Relaxed structures: amorphous Zn80W14In6 oxide

A learned potential made each cell by melting and quenching, and DFT then relaxed it at 0 K.

A cell of the glass, with its volume free (In2O55W6Zn34), relaxed in r2SCAN+rVV10:
97
Lattice="10.5881 0 0 0 10.5881 0 0 0 10.5881" pbc="T T T"
O 5.664 3.705 0.353
Zn 6.586 5.419 0.355
O 3.961 9.335 0.446
O 2.338 3.742 0.527
O 10.412 3.611 0.65
In 8.403 2.901 0.661
O 6.507 7.339 0.727
Zn 4.593 7.593 0.843
Zn 4.53 0.671 0.854
O 6.447 0.095 0.994
Zn 9.975 5.562 1.037
Zn 2.179 5.789 0.957
Zn 2.157 9.613 0.966
O 2.539 1.058 1.144
O 10.414 1.148 1.293
W 1.277 2.357 1.261
O 8.133 4.868 1.382
O 9.617 7.493 1.362
Zn 7.844 7.907 2.034
O 7.905 1.792 2.294
Zn 5.584 3.31 2.302
O 0.98 5.754 2.449
O 3.418 7.147 2.409
O 1.125 9.359 2.54
O 4.934 1.431 2.659
W 6.816 0.201 2.831
O 3.925 4.47 2.799
Zn 0.303 7.551 2.814
O 8.391 9.769 2.753
Zn 10.172 10.562 2.854
O 1.565 2.739 3.024
O 5.872 9.292 3.264
Zn 7.922 5.165 3.57
Zn 3.359 1.91 3.732
O 6.658 3.72 3.826
W 3.569 5.935 3.755
O 7.77 7.075 3.807
Zn 0.663 4.37 3.865
Zn 8.481 2.482 4.064
O 9.446 4.105 4.143
Zn 2.079 9.14 4.206
O 7.035 1.013 4.507
O 10.156 1.071 4.54
O 5.141 6.152 4.523
Zn 6.188 7.981 4.615
O 2.168 0.442 4.701
O 0.258 7.95 4.709
O 2.243 5.137 4.88
O 2.977 7.664 5.026
Zn 8.97 7.917 5.12
O 3.936 2.685 5.418
Zn 5.95 2.879 5.415
O 4.954 9.892 5.749
Zn 1.349 6.838 5.827
W 0.837 1.119 5.878
O 8.159 9.318 6.1
O 1.071 2.833 6.215
Zn 4.119 0.914 6.346
Zn 6.723 10.512 6.314
Zn 4.099 8.41 6.449
Zn 2.867 3.958 6.497
O 6.621 4.436 6.534
O 8.971 6.372 6.491
O 6.086 7.462 6.525
O 5.954 1.628 6.976
O 10.453 0.368 7.198
O 2.376 0.487 7.235
O 4.038 5.582 7.211
W 5.806 5.824 7.222
O 1.246 5.806 7.442
Zn 9.197 9.447 7.628
O 0.166 8.088 7.686
W 9.94 6.3 7.957
Zn 1.625 9.399 8.109
O 3.298 8.353 8.177
O 9.722 4.532 8.372
O 2.909 3.577 8.464
O 6.36 9.437 8.74
Zn 2.761 1.614 8.821
Zn 6.075 2.039 8.817
Zn 2.603 6.612 8.764
O 6.313 5.941 8.945
In 0.941 4.002 9.222
O 8.839 7.046 9.239
Zn 4.503 9.613 9.16
O 4.477 1.085 9.491
Zn 7.07 7.853 9.46
O 9.07 9.778 9.542
O 7.815 1.918 9.576
O 1.04 1.93 9.668
Zn 10.423 0.487 9.828
Zn 7.394 0.029 9.92
Zn 4.025 4.135 10.045
O 0.792 6.09 9.994
O 1.087 9.482 9.979
O 3.678 6.118 10.346
Zn 10.21 8.242 10.298

A cell of the glass, with its volume free (In2O55W6Zn34), relaxed in r2SCAN+rVV10:
97
Lattice="10.7161 0 0 0 10.7161 0 0 0 10.7161" pbc="T T T"
Zn 8.715 4.791 0.024
O 8.58 9.505 0.003
O 3.37 7.356 0.056
In 10.397 0.035 0.547
O 1.39 1.493 0.544
Zn 4.482 8.996 0.473
O 0.659 8.954 0.626
O 9.139 2.955 0.805
Zn 0.373 3.111 0.799
W 5.411 3.947 0.891
O 5.917 7.753 0.903
O 6.924 4.842 1.145
In 8.024 7.84 1.11
O 4.154 10.675 1.444
Zn 0.602 5.777 1.582
Zn 3.953 6.798 1.828
O 6.21 2.496 1.88
O 4.195 4.721 1.973
Zn 2.417 0.73 2.117
O 9.3 0.514 2.202
Zn 8.167 2.111 2.218
O 9.431 6.396 2.204
Zn 1.466 8.571 2.315
O 1.062 3.99 2.442
O 1.898 6.77 2.535
Zn 5.162 1.042 2.76
Zn 8.194 10.062 3.106
Zn 2.818 3.8 3.247
O 7.829 8.077 3.208
O 3.441 1.979 3.304
O 1.494 10.152 3.256
O 6.284 10.302 3.311
O 4.351 7.423 3.58
Zn 10.443 3.602 3.724
W 8.693 6.411 3.925
Zn 5.825 8.468 3.87
O 8.685 2.596 4.129
O 7.303 5.323 4.13
Zn 2.74 6.792 4.368
O 0.531 1.988 4.525
O 10.041 5.3 4.511
Zn 6.96 3.417 4.76
O 3.11 4.889 4.898
O 8.565 0.023 4.971
Zn 3.728 1.448 5.128
O 5.763 1.819 5.066
Zn 1.514 9.752 5.115
Zn 6.458 0.068 5.262
W 9.84 1.382 5.435
O 9.133 7.487 5.359
O 1.435 7.707 5.512
O 6.503 8.925 5.749
O 3.004 10.623 5.998
Zn 0.074 6.361 6.117
O 0.07 0.016 6.243
Zn 8.45 9.114 6.153
O 3.449 2.756 6.529
O 1.124 4.705 6.602
O 6.852 3.728 6.685
W 2.899 4.403 6.717
O 9.562 2.495 6.779
Zn 6.292 1.954 7.142
Zn 2.204 7.819 7.265
Zn 5.695 8.063 7.262
O 4.16 5.529 7.414
O 7.602 0.504 7.544
Zn 8.654 4.122 7.451
O 3.926 8.681 7.451
O 9.723 5.706 7.643
O 4.861 0.838 7.689
W 3.42 10.493 7.928
O 6.663 6.632 8.042
O 8.939 8.966 8.015
Zn 6.046 4.788 8.11
Zn 0.383 0.172 8.206
O 1.652 9.428 8.338
O 2.17 1.127 8.379
Zn 8.604 7.07 8.395
O 1.708 6.712 8.726
O 2.4 4.08 8.78
Zn 0.573 5.136 8.798
O 6.41 9.088 9.033
W 7.804 10.17 9.077
O 7.765 3.859 9.174
O 9.662 0.711 9.369
Zn 3.326 5.799 9.47
O 3.997 10.151 9.66
Zn 8.392 2.201 9.848
Zn 2.577 2.412 9.772
O 5.129 5.027 9.991
Zn 6.207 6.79 9.967
Zn 1.703 8.221 9.964
O 6.945 0.848 10.097
O 8.266 6.609 10.239
Zn 5.086 0.811 10.607
O 4.392 2.621 10.648
O 0.081 4.891 10.655

A cell of the glass, with its volume free (In4O59W6Zn35), relaxed in r2SCAN+rVV10:
104
Lattice="10.8601 0 0 0 10.8601 0 0 0 10.8601" pbc="T T T"
Zn 4.653 7.594 0.103
O 10.814 4.985 0.252
Zn 4.311 4.96 0.406
Zn 10.382 10.789 0.428
O 8.615 6.63 0.471
Zn 5.29 1.643 0.632
Zn 0.321 3.105 0.584
Zn 2.783 10.063 0.756
O 7.093 1.266 1.007
Zn 1.324 6.248 0.973
O 3.19 6.482 0.951
O 0.359 7.882 1.003
O 3.778 0.741 1.417
Zn 2.826 2.438 1.366
Zn 7.034 5.935 1.386
O 4.443 3.48 1.6
Zn 9.44 7.941 1.793
O 5.412 7.473 1.931
O 1.051 2.025 2
O 6.856 4.163 2.065
O 1.614 4.546 2.219
O 7.808 8.957 2.198
Zn 7.402 0.038 2.317
O 10.826 10.538 2.302
O 2.745 9.231 2.577
Zn 3.511 7.366 2.731
O 5.672 9.957 3.01
Zn 3.88 0.075 3.3
W 5.668 3.595 3.294
O 7.386 6.67 3.337
W 6.391 8.268 3.321
W 0.519 1.045 3.488
O 5.446 1.848 3.528
O 10.115 5.108 3.487
In 0.964 8.802 3.556
W 1.004 5.063 3.812
O 1.817 6.704 3.754
O 9.898 8.099 3.768
O 10.186 2.286 3.98
O 4.446 4.655 4.124
O 7.997 0.301 4.158
O 2.176 1.02 4.175
Zn 9.023 6.431 4.38
O 4.704 7.633 4.382
O 6.954 3.801 4.68
O 10.803 10.591 4.808
In 8.319 2.19 4.935
O 1.575 3.767 4.922
Zn 8.983 9.548 4.851
Zn 6.249 0.02 5.118
O 6.956 8.787 5.109
O 4.362 10.626 5.236
Zn 4.805 6.011 5.481
O 1.813 8.739 5.558
Zn 3.797 8.843 5.673
O 0.234 5.896 6.024
O 8.345 6.397 6.146
Zn 2.995 3.759 6.272
O 6.895 1.414 6.376
O 9.188 3.371 6.386
Zn 7.54 4.701 6.419
O 3.129 5.699 6.531
Zn 1.722 7.034 6.506
Zn 3.533 0.786 6.598
Zn 0.109 4.097 6.77
Zn 7.07 7.735 6.833
O 9.412 9.068 6.78
In 0.492 9.971 6.776
O 4.368 2.56 6.953
O 5.861 6.177 7.142
Zn 9.913 7.157 7.064
O 1.561 3.053 7.618
O 3.999 8.394 7.594
O 2.164 0.079 7.701
O 10.269 0.644 7.889
Zn 9.123 2.245 7.931
O 6.738 3.691 7.863
O 5.134 0.273 8.028
W 5.91 1.946 7.986
Zn 4.061 6.541 8.055
O 0.977 8.193 8.219
Zn 8.667 10.266 8.413
O 7.132 8.801 8.528
O 10.042 4.052 8.734
O 7.669 1.27 8.817
Zn 2.612 9.292 8.772
Zn 5.334 9.384 8.752
O 9.233 6.615 8.866
Zn 2.682 3.788 8.964
Zn 6.027 5.048 8.988
In 1.044 1.324 9.064
O 3.942 5.073 9.308
O 5.34 2.388 9.68
W 9.373 5.166 9.989
Zn 8.08 7.991 10.007
Zn 0.261 8.54 10.013
O 4 9.19 10.231
O 9.365 9.499 10.173
O 1.317 10.364 10.33
O 2.014 2.699 10.391
O 7.991 4.111 10.402
O 10.111 1.741 10.577
Zn 8.173 2.05 10.586
O 5.938 6.157 10.56

A cell of the glass, with its volume free (In2O55W6Zn34), relaxed in r2SCAN+rVV10:
97
Lattice="10.6735 0 0 0 10.6735 0 0 0 10.6735" pbc="T T T"
Zn 7.71 2.69 0.212
O 9.009 4.124 0.379
O 10.206 9.267 0.412
Zn 1.441 8.686 0.591
Zn 5.446 0.647 0.749
Zn 4.399 3.323 0.741
In 2.139 1.066 0.977
O 3.571 5.143 1.022
O 10.231 6.276 1.035
O 7.416 7.306 1.038
O 6.149 2.511 1.285
Zn 9.283 0.128 1.351
Zn 9.18 7.903 1.413
W 9.833 4.802 1.933
O 1.748 7.333 2.078
O 2.192 9.938 2.152
O 3.198 2.474 2.303
W 3.205 6.376 2.309
O 4.521 7.596 2.369
O 0.109 0.827 2.468
O 9.161 2.932 2.588
O 0.795 4.398 2.555
O 5.263 10.644 2.554
Zn 6.736 6.721 2.665
Zn 7.21 2.374 2.913
O 8.177 0.642 2.957
O 9.752 8.541 3.124
O 8.75 5.518 3.214
Zn 0.604 9.626 3.296
In 3.73 9.524 3.413
Zn 4.487 1.635 3.498
Zn 6.891 10.008 3.548
Zn 2.151 3.509 3.6
W 9.908 1.71 3.944
O 3.125 5.641 3.915
O 7.023 8.162 4.002
O 6.132 5.587 4.158
O 5.914 2.672 4.312
O 0.871 2.194 4.566
Zn 8.893 7.742 4.572
O 3.571 0.507 4.824
Zn 4.897 4.301 4.863
Zn 7.865 4.712 4.911
O 8.966 2.948 5.033
O 9.606 0.352 5.138
Zn 5.647 7.237 5.111
O 4.066 8.343 5.124
O 1.287 9.317 5.081
O 3.165 3.485 5.317
O 6.282 10.569 5.416
Zn 2.275 7.838 5.608
Zn 2.435 1.679 5.827
Zn 6.32 1.784 6.019
O 8.52 6.301 5.971
Zn 4.58 10.031 6.178
Zn 8.012 10.27 6.171
Zn 0.025 9.767 6.412
O 9.004 8.656 6.469
O 7.159 3.812 6.559
O 1.819 6.358 6.639
Zn 2.934 4.719 6.759
O 4.902 5.161 6.88
O 6.307 7.837 6.899
Zn 8.826 2.683 6.982
O 7.742 1.066 7.401
W 7.866 7.253 7.447
O 5.15 2.454 7.543
O 2.174 1.861 7.713
O 3.728 10.267 7.836
O 0.907 8.401 7.926
W 5.942 4.06 8.043
O 10.493 0.068 8.136
O 10.052 3.256 8.307
O 7.306 5.772 8.398
W 1.08 6.666 8.396
Zn 1.761 10.652 8.425
O 10.023 6.221 8.537
Zn 3.911 1.438 8.618
O 2.174 4.954 8.61
Zn 1.326 3.212 8.865
O 8.146 8.398 8.916
Zn 7.214 0.312 9.036
O 7.298 3.32 9.096
Zn 8.948 4.646 9.176
Zn 9.836 9.299 9.219
Zn 10.043 1.568 9.391
O 4.887 4.348 9.536
Zn 4.046 9.252 9.469
O 4.716 7.516 9.72
Zn 3.73 5.922 9.776
O 1.824 7.053 9.995
O 5.936 10.047 10.049
O 2.342 10.02 10.171
Zn 6.431 8.074 10.337
O 8.511 0.941 10.416
O 0.906 2.14 10.423
O 3.954 1.625 10.508

A cell of the glass, with its volume free (In2O55W6Zn34), relaxed in r2SCAN+rVV10:
97
Lattice="10.5228 0 0 0 10.5228 0 0 0 10.5228" pbc="T T T"
O 5.224 5.029 0.141
O 7.972 5.983 0.052
O 7.243 3.366 0.286
Zn 0.225 0.72 0.371
Zn 7.819 9.287 0.422
O 2.837 6.964 0.47
O 6.929 0.488 0.638
Zn 9.816 6.52 0.592
Zn 0.654 3.427 0.715
Zn 1.705 8.572 0.848
O 1.835 0.009 0.859
W 6.752 5.11 1.196
Zn 4.504 7.533 1.31
Zn 7.995 2.033 1.437
O 4.263 9.458 1.441
O 9.955 2.051 1.461
Zn 3.91 3.003 1.457
O 2.174 3.944 1.851
O 8.678 8.372 1.854
Zn 2.054 5.968 1.99
O 6.189 6.747 1.956
Zn 5.615 0.112 2.153
O 0.169 6.379 2.333
O 7.939 4.738 2.536
O 5.286 4.05 2.574
Zn 2.628 0.132 2.721
O 4.212 1.416 2.678
O 1.592 8.894 2.834
Zn 10.277 8.417 2.932
O 3.571 6.716 3.013
Zn 7.187 8.007 3.037
O 7.144 1.755 3.164
Zn 9.629 5.184 3.346
Zn 10.304 1.629 3.428
Zn 1.604 3.514 3.67
O 9.152 0.133 3.789
O 1.649 1.459 3.83
Zn 5.395 2.509 3.808
Zn 4.151 5.08 3.755
O 6.475 9.707 3.758
O 10.215 3.473 4.095
Zn 2.798 8.08 4.144
W 7.675 0.707 4.655
O 3.05 3.797 4.947
O 7.131 7.199 4.879
O 10.093 8.298 4.878
O 1.847 6.638 5.171
Zn 5.163 9.678 5.235
O 5.7 1.193 5.309
O 9.714 5.781 5.276
O 3.275 9.577 5.286
Zn 2.63 1.772 5.385
O 8.277 2.069 5.625
O 6.853 4.605 5.602
O 4.472 5.944 5.595
In 9.001 3.967 5.926
Zn 8.379 8.321 5.876
W 6.154 6.171 6.071
W 0.361 7.104 6.073
O 7.752 10.063 6.165
Zn 2.687 4.957 6.485
O 0.487 0.484 6.667
O 5.633 8.299 6.723
Zn 2.273 9.972 6.937
O 3.155 1.46 7.139
Zn 5.14 1.51 7.123
O 0.067 3.084 7.138
O 1.03 8.428 7.192
O 9.21 7.313 7.322
O 0.987 5.743 7.416
O 8.529 4.661 7.941
O 6.21 6.015 7.895
W 10.392 1.437 8.023
O 3.569 7.192 8.045
Zn 7.553 10.259 8.121
O 8.559 1.537 8.294
O 5.647 10.485 8.343
O 5.822 2.841 8.359
O 3.135 4.475 8.362
W 4.689 8.574 8.354
Zn 10.355 4.553 8.472
Zn 7.941 6.655 8.71
Zn 10.091 8.614 8.672
O 3.24 9.674 8.747
Zn 2.865 2.568 8.759
Zn 5.008 4.585 8.825
Zn 7.63 3.302 8.872
In 2.021 6.271 9.245
O 8.118 8.738 9.167
O 10.397 10.462 9.198
O 0.969 2.228 9.39
O 5.484 8.071 9.828
Zn 5.816 1.485 9.872
O 0.472 7.696 10.08
O 0.428 4.994 10.206
O 3.948 1.962 10.3
Zn 3.538 0.048 10.51

A cell of the glass, with its volume free (In4O59W6Zn35), relaxed in r2SCAN+rVV10:
104
Lattice="10.7948 0 0 0 10.7948 0 0 0 10.7948" pbc="T T T"
O 4.063 1.016 0.046
Zn 9.724 3.707 0.11
O 10.633 7.879 0.326
O 0.783 3.148 0.57
O 7.554 6.942 0.78
Zn 2.594 9.026 0.755
O 6.91 9.819 0.779
In 0.73 1.031 0.895
Zn 5.971 7.82 1.045
O 5.035 5.613 1.088
O 1.373 5.691 1.289
O 5.556 2.918 1.357
O 4.444 8.842 1.357
W 4.173 1.855 1.671
O 8.768 3.771 1.77
Zn 8.336 5.731 2.011
O 2.432 0.689 2.102
O 8.06 1.053 2.154
Zn 1.267 3.882 2.227
O 3.156 3.261 2.251
Zn 10.583 8.188 2.348
O 1.635 8.784 2.479
Zn 7.752 9.76 2.51
O 10.646 1.951 2.722
O 10.043 6.329 2.916
O 4.943 0.835 3.015
W 8.841 2.369 3.013
Zn 5.059 4.897 2.986
O 9.504 9.534 3.089
Zn 4.761 9.625 3.087
O 6.936 5.626 3.353
Zn 2.665 7.533 3.422
O 6.486 8.985 3.82
O 4.199 6.576 3.923
O 1.359 4.552 3.995
In 1.984 10.569 3.973
O 7.391 2.881 4.117
Zn 6.126 7.132 4.231
O 9.709 4.014 4.312
Zn 5.672 1.938 4.469
O 4.804 3.651 4.5
Zn 2.889 3.523 4.597
W 10.706 5.728 4.587
O 3.56 9.289 4.559
O 1.137 7.079 4.74
O 9.308 1.314 4.754
O 2.014 1.744 4.886
Zn 9.729 10.143 4.924
Zn 0.171 2.45 4.958
In 7.708 4.828 5.132
O 9.151 6.487 5.426
O 0.753 9.828 5.445
Zn 6.651 9.804 5.587
Zn 4.071 7.687 5.665
O 6.303 0.919 5.97
O 6.023 5.891 5.972
Zn 8.074 1.91 6.124
O 8.442 9.497 6.319
O 0.306 5.183 6.428
Zn 4.925 4.311 6.455
Zn 1.207 8.311 6.499
O 3.021 3.869 6.659
O 5.579 8.496 6.72
Zn 2.382 1.982 6.829
O 8.333 3.837 6.805
O 0.265 2.355 6.941
Zn 9.213 7.86 6.963
O 2.846 7.219 7.082
Zn 2.061 5.421 7.237
O 3.58 0.736 7.641
Zn 6.404 6.872 7.581
Zn 4.718 9.904 7.667
Zn 5.388 1.573 7.811
O 8.578 1.328 7.966
O 5.727 3.402 7.961
In 9.734 5.14 7.979
O 0.092 7.701 7.989
O 0.013 10.644 8.045
Zn 7.919 10.246 8.078
O 8.192 6.64 8.194
W 10.456 1.535 8.451
Zn 7.591 3.194 8.536
O 6.2 0.049 8.76
Zn 3.595 7.545 8.844
O 9.643 3.321 9.054
O 1.382 5.23 9.125
O 5.159 6.235 9.134
O 1.413 1.831 9.214
Zn 2.741 0.233 9.365
Zn 0.029 9.163 9.393
O 3.964 9.348 9.378
O 8.816 9.225 9.469
Zn 2 3.543 9.886
Zn 8.543 7.37 10.032
O 3.889 3.773 10.056
O 6.99 4.176 10.182
O 9.87 5.659 10.181
W 5.321 4.805 10.303
O 2.309 7.435 10.258
O 9.814 1.08 10.42
O 1.388 10.163 10.514
Zn 5.363 10.227 10.493
W 0.83 6.4 10.579
Zn 8.397 10.661 10.762
